Relaxed surfaces of Pd5S2 (C2/c)

Miller indices refer to the conventional cell with roughly a = 13.7 Å, b = 5.8 Å, c = 5.5 Å, beta = 97.5°. A slab's termination, or an adsorbate's site, needn't be the most stable one. Unless it was free, the lattice is the bulk crystal's, which may come from another functional.

A (100) slab (20 Pd and 8 S atoms), relaxed in RPBE with the first 14 atoms held:
28
Lattice="5.5869 0 0 0 5.9117 0 0 0 26.4976" pbc="T T F"
Pd 1.772 0.779 10.114
Pd 4.565 5.132 10.114
Pd 4.891 2.177 10.951
Pd 2.098 3.735 10.951
S 1.464 1.86 12.312
S 4.257 4.052 12.312
Pd 3.235 0.334 12.572
Pd 0.441 5.577 12.572
Pd 5.266 2.151 13.925
Pd 2.473 3.76 13.925
Pd 1.711 0.334 15.278
Pd 4.505 5.577 15.278
S 3.482 1.86 15.538
S 0.689 4.052 15.538
Pd 1.274 0.509 7.351
Pd 4.067 5.403 7.351
Pd 3.257 2.581 8.37
Pd 0.463 3.331 8.37
S 5.057 1.175 8.647
S 2.264 4.737 8.647
Pd 5.497 2.007 16.806
Pd 2.703 3.905 16.806
Pd 3.722 0.318 18.374
Pd 0.928 5.594 18.374
Pd 1.666 2.538 18.981
Pd 4.46 3.373 18.981
S 5.396 1.325 19.651
S 2.602 4.586 19.651

A (100) slab (20 Pd and 8 S atoms), relaxed in RPBE with the first 20 atoms held:
28
Lattice="5.5869 0 0 0 5.9117 0 0 0 26.4976" pbc="T T F"
S 5.396 1.325 5.597
S 2.602 4.586 5.597
Pd 1.666 2.538 6.267
Pd 4.46 3.373 6.267
Pd 3.722 0.318 6.873
Pd 0.928 5.594 6.873
Pd 5.497 2.007 8.441
Pd 2.703 3.905 8.441
S 3.482 1.86 9.71
S 0.689 4.052 9.71
Pd 1.711 0.334 9.97
Pd 4.505 5.577 9.97
Pd 5.266 2.151 11.322
Pd 2.473 3.76 11.322
Pd 3.235 0.334 12.675
Pd 0.441 5.577 12.675
S 1.464 1.86 12.935
S 4.257 4.052 12.935
Pd 4.891 2.177 14.297
Pd 2.098 3.735 14.297
Pd 1.808 0.729 15.067
Pd 4.601 5.183 15.067
S 5.018 1.18 16.588
S 2.224 4.731 16.588
Pd 3.215 2.576 16.85
Pd 0.422 3.336 16.85
Pd 1.252 0.528 17.848
Pd 4.046 5.384 17.848

A (100) slab with H added as an adsorbate (1 H, 20 Pd and 8 S atoms), relaxed in RPBE with the first 20 atoms held:
29
Lattice="5.5869 0 0 0 5.9117 0 0 0 26.4976" pbc="T T F"
S 5.396 1.325 5.597
S 2.602 4.586 5.597
Pd 1.666 2.538 6.267
Pd 4.46 3.373 6.267
Pd 3.722 0.318 6.873
Pd 0.928 5.594 6.873
Pd 5.497 2.007 8.441
Pd 2.703 3.905 8.441
S 3.482 1.86 9.71
S 0.689 4.052 9.71
Pd 1.711 0.334 9.97
Pd 4.505 5.577 9.97
Pd 5.266 2.151 11.322
Pd 2.473 3.76 11.322
Pd 3.235 0.334 12.675
Pd 0.441 5.577 12.675
S 1.464 1.86 12.935
S 4.257 4.052 12.935
Pd 4.891 2.177 14.297
Pd 2.098 3.735 14.297
Pd 1.801 0.788 15.119
Pd 4.577 5.141 15.081
S 2.491 4.743 16.461
S 5.232 1.306 16.588
Pd 3.331 2.572 16.857
Pd 0.568 3.46 16.994
Pd 1.329 0.305 17.893
Pd 4.175 5.513 17.886
H 0.201 4.823 18.343

A (100) slab with H added as an adsorbate (1 H, 20 Pd and 8 S atoms), relaxed in RPBE with the first 20 atoms held:
29
Lattice="5.5869 0 0 0 5.9117 0 0 0 26.4976" pbc="T T F"
S 5.396 1.325 5.597
S 2.602 4.586 5.597
Pd 1.666 2.538 6.267
Pd 4.46 3.373 6.267
Pd 3.722 0.318 6.873
Pd 0.928 5.594 6.873
Pd 5.497 2.007 8.441
Pd 2.703 3.905 8.441
S 3.482 1.86 9.71
S 0.689 4.052 9.71
Pd 1.711 0.334 9.97
Pd 4.505 5.577 9.97
Pd 5.266 2.151 11.322
Pd 2.473 3.76 11.322
Pd 3.235 0.334 12.675
Pd 0.441 5.577 12.675
S 1.464 1.86 12.935
S 4.257 4.052 12.935
Pd 4.891 2.177 14.297
Pd 2.098 3.735 14.297
Pd 1.761 0.741 15.134
Pd 4.545 5.176 15.095
S 5.152 1.184 16.52
S 2.425 4.771 16.589
Pd 3.334 2.557 16.791
Pd 0.563 3.334 16.765
Pd 1.286 0.487 17.932
Pd 4.274 5.387 17.947
H 0.076 5.645 18.988

A (100) slab with H added as an adsorbate (1 H, 20 Pd and 8 S atoms), relaxed in RPBE with the first 20 atoms held:
29
Lattice="5.5869 0 0 0 5.9117 0 0 0 26.4976" pbc="T T F"
Pd 1.274 0.509 6.101
Pd 4.067 5.403 6.101
Pd 3.257 2.581 7.12
Pd 0.463 3.331 7.12
S 5.057 1.175 7.397
S 2.264 4.737 7.397
Pd 1.772 0.779 8.864
Pd 4.565 5.132 8.864
Pd 4.891 2.177 9.701
Pd 2.098 3.735 9.701
S 1.464 1.86 11.062
S 4.257 4.052 11.062
Pd 3.235 0.334 11.322
Pd 0.441 5.577 11.322
Pd 5.266 2.151 12.675
Pd 2.473 3.76 12.675
Pd 1.711 0.334 14.028
Pd 4.505 5.577 14.028
S 3.482 1.86 14.288
S 0.689 4.052 14.288
Pd 0.058 2.124 15.572
Pd 2.811 3.785 15.573
Pd 3.168 0.758 16.476
Pd 0.381 5.229 16.512
S 5.382 1.129 17.938
Pd 1.365 2.864 17.945
Pd 4.165 3.113 17.911
S 2.649 4.857 17.915
H 0.036 4.072 17.996

A (100) slab with H added as an adsorbate (1 H, 20 Pd and 8 S atoms), relaxed in RPBE with the first 20 atoms held:
29
Lattice="5.5869 0 0 0 5.9117 0 0 0 26.4976" pbc="T T F"
Pd 1.274 0.509 6.101
Pd 4.067 5.403 6.101
Pd 3.257 2.581 7.12
Pd 0.463 3.331 7.12
S 5.057 1.175 7.397
S 2.264 4.737 7.397
Pd 1.772 0.779 8.864
Pd 4.565 5.132 8.864
Pd 4.891 2.177 9.701
Pd 2.098 3.735 9.701
S 1.464 1.86 11.062
S 4.257 4.052 11.062
Pd 3.235 0.334 11.322
Pd 0.441 5.577 11.322
Pd 5.266 2.151 12.675
Pd 2.473 3.76 12.675
Pd 1.711 0.334 14.028
Pd 4.505 5.577 14.028
S 3.482 1.86 14.288
S 0.689 4.052 14.288
Pd 0.03 2.151 15.499
Pd 2.856 3.76 15.563
Pd 3.184 0.64 16.455
Pd 0.39 5.152 16.472
S 2.718 4.63 17.813
Pd 1.453 2.709 17.948
Pd 4.237 2.899 17.935
S 5.546 0.94 18.174
H 5.401 0.443 19.441

A (310) slab (30 Pd and 12 S atoms), relaxed in RPBE:
42
Lattice="5.5869 0 0 -1.0762 11.1656 0 0 0 24.8727" pbc="T T F"
S 3.902 1.681 7.197
Pd 2.039 10.684 7.379
Pd 0.44 0.649 8.019
S 1.811 8.363 8.017
Pd 2.223 3.079 8.113
Pd 4.99 3.416 8.371
S 1.032 4.856 9.048
Pd 2.895 6.379 8.997
Pd 3.656 9.217 9.247
Pd 0.147 7.178 9.334
Pd 3.616 1.12 9.669
Pd 0.879 9.862 9.771
S -0.948 11.137 10.218
Pd 0.931 2.178 10.594
Pd 3.406 4.048 10.748
S 4.209 6.279 11.014
Pd 0.698 4.958 11.409
Pd 2.352 7.733 11.463
S 3.055 1.934 11.817
Pd -0.439 8.431 11.923
Pd 3.1 10.622 11.926
Pd 1.41 0.543 12.946
Pd 4.949 2.735 12.95
S 1.456 9.232 13.055
Pd 2.159 3.433 13.41
Pd 3.813 6.207 13.464
S 0.302 4.887 13.859
Pd 1.105 7.117 14.125
Pd 3.58 8.988 14.278
S 5.459 0.029 14.655
Pd 3.631 1.303 15.102
Pd 0.894 10.046 15.204
Pd 4.364 3.987 15.539
Pd 0.855 1.949 15.626
S 3.478 6.31 15.825
Pd 1.616 4.787 15.876
Pd -0.479 7.75 16.502
Pd 2.288 8.087 16.76
S 2.7 2.802 16.856
Pd 4.071 10.516 16.854
Pd 2.471 0.482 17.494
S 0.609 9.485 17.675
